Relaxed structures: Ibam SiS2(010) on Pmc21 AlInN2(100) [wurtzite (11-20)]

1 cell of SiS2(010) on 1 of AlInN2(100), with [001] along [001]; the film is strained by +3.3% and −2.8% in the plane and −0.7% along its normal. The learned potential PET-MAD placed the film on the substrate, for up to three pairs of terminations. DFT then relaxed up to 6 Å on each side of the interface, with the rest of the substrate held and the rest of the film rigid, and the same atoms of each slab alone.

The interface (12 Al, 12 In, 24 N, 16 S and 8 Si atoms), relaxed in r2SCAN+rVV10:
72
Lattice="5.3682 0 0 0 5.7621 0 0 0 50.4" pbc="T T F"
N 4.811 1.071 6.937
N 2.125 4.695 6.939
In 2.756 0.914 6.979
In 0.07 4.851 6.976
Al 5.357 1.951 8.498
N 1.869 2.113 8.482
N 4.555 3.653 8.482
Al 2.674 3.813 8.498
In 2.675 1.01 10.162
N 4.859 1.095 10.165
N 2.175 4.669 10.166
In 5.359 4.753 10.162
Al 0.011 1.957 11.798
N 1.888 2.109 11.798
N 4.572 3.653 11.798
Al 2.695 3.805 11.798
In 2.688 1.014 13.442
N 4.87 1.093 13.442
In 0.004 4.748 13.442
N 2.185 4.669 13.442
Al 0.011 1.957 15.086
N 1.888 2.109 15.086
N 4.572 3.653 15.086
Al 2.695 3.805 15.086
In 2.688 1.014 16.73
N 4.87 1.093 16.73
In 0.004 4.748 16.73
N 2.185 4.669 16.73
Al 0.011 1.957 18.374
N 1.888 2.109 18.374
N 4.572 3.653 18.374
Al 2.695 3.805 18.374
In 2.688 1.014 20.018
N 4.87 1.093 20.018
In 0.004 4.748 20.018
N 2.185 4.669 20.018
Al 0.016 1.97 21.633
Al 2.7 3.792 21.633
N 1.902 2.086 21.683
N 4.586 3.675 21.682
N 4.841 1.099 23.263
N 2.156 4.661 23.264
In 2.665 0.974 23.384
In 5.349 4.786 23.384
Al 0.07 2.143 24.693
Al 2.754 3.616 24.694
N 1.843 2.081 24.995
N 4.528 3.678 24.995
S 4.619 1.238 27.008
S 1.935 4.515 27.01
Si 0.6 0.014 28.084
Si 3.283 5.742 28.085
S 1.955 1.164 29.236
S 4.639 4.593 29.238
S 4.643 1.688 31.663
S 1.958 4.067 31.66
Si 0.617 2.878 32.796
Si 3.302 2.882 32.795
S 1.96 1.694 33.931
S 4.644 4.073 33.927
S 4.642 1.186 36.372
S 1.959 4.569 36.376
Si 0.618 0.001 37.507
Si 3.301 5.759 37.509
S 1.96 1.192 38.639
S 4.644 4.575 38.644
S 4.64 1.706 41.153
S 1.956 4.056 41.157
Si 0.615 2.878 42.303
Si 3.298 2.881 42.304
S 1.958 1.707 43.46
S 4.643 4.041 43.469

The strained slab of Ibam SiS2(010) alone (16 S and 8 Si atoms), relaxed in r2SCAN+rVV10:
24
Lattice="5.3682 0 0 0 5.7621 0 0 0 30.24" pbc="T T F"
S 4.649 1.157 6.825
S 1.965 4.587 6.829
Si 0.623 5.755 7.984
Si 3.307 5.755 7.984
S 1.965 1.176 9.129
S 4.649 4.577 9.134
S 4.651 1.688 11.626
S 1.966 4.067 11.623
Si 0.624 2.878 12.759
Si 3.31 2.882 12.758
S 1.968 1.694 13.894
S 4.652 4.072 13.89
S 4.65 1.186 16.335
S 1.967 4.569 16.338
Si 0.626 0.001 17.47
Si 3.308 5.759 17.472
S 1.968 1.191 18.602
S 4.652 4.575 18.607
S 4.648 1.706 21.116
S 1.963 4.056 21.12
Si 0.622 2.878 22.266
Si 3.306 2.88 22.267
S 1.965 1.707 23.423
S 4.65 4.041 23.432

The interface (12 Al, 12 In, 24 N, 16 S and 8 Si atoms), relaxed in r2SCAN+rVV10:
72
Lattice="5.3682 0 0 0 5.7621 0 0 0 50.4" pbc="T T F"
N 1.823 2.096 6.666
N 4.508 3.668 6.665
Al 0.074 2.176 6.98
Al 2.759 3.588 6.98
In 2.658 0.976 8.251
In 5.342 4.79 8.252
N 4.833 1.093 8.373
N 2.15 4.671 8.373
Al 0.015 1.969 10.009
N 1.902 2.084 9.961
N 4.587 3.679 9.96
Al 2.7 3.794 10.009
In 2.688 1.014 11.622
N 4.87 1.093 11.622
In 0.004 4.748 11.622
N 2.185 4.669 11.622
Al 0.011 1.957 13.266
N 1.888 2.109 13.266
N 4.572 3.653 13.266
Al 2.695 3.805 13.266
In 2.688 1.014 14.91
N 4.87 1.093 14.91
In 0.004 4.748 14.91
N 2.185 4.669 14.91
Al 0.011 1.957 16.554
N 1.888 2.109 16.554
N 4.572 3.653 16.554
Al 2.695 3.805 16.554
In 2.688 1.014 18.198
N 4.87 1.093 18.198
In 0.004 4.748 18.198
N 2.185 4.669 18.198
Al 0.011 1.957 19.842
N 1.888 2.109 19.842
N 4.572 3.653 19.842
Al 2.695 3.805 19.842
In 2.679 1.013 21.486
N 4.863 1.093 21.47
N 2.179 4.667 21.471
In 5.363 4.747 21.487
Al 5.359 1.944 23.145
Al 2.675 3.813 23.145
N 1.87 2.114 23.159
N 4.554 3.643 23.159
In 2.756 0.932 24.672
N 4.827 1.061 24.71
N 2.143 4.694 24.711
In 0.073 4.825 24.673
S 1.776 1.625 27.283
S 4.46 4.077 27.277
Si 3.129 2.832 28.38
Si 0.445 2.877 28.379
S 4.489 1.674 29.52
S 1.804 4.039 29.516
S 1.805 1.163 31.935
S 4.49 4.546 31.939
Si 0.464 5.736 33.072
Si 3.149 5.74 33.07
S 4.491 1.168 34.203
S 1.807 4.552 34.207
S 4.489 4.044 36.648
S 1.806 1.665 36.651
Si 0.465 2.859 37.783
Si 3.148 2.855 37.784
S 4.491 1.671 38.92
S 1.807 4.049 38.915
S 1.803 1.152 41.432
S 4.487 4.564 41.429
Si 0.462 5.736 42.579
Si 3.145 5.738 42.58
S 4.49 1.137 43.744
S 1.804 4.565 43.735
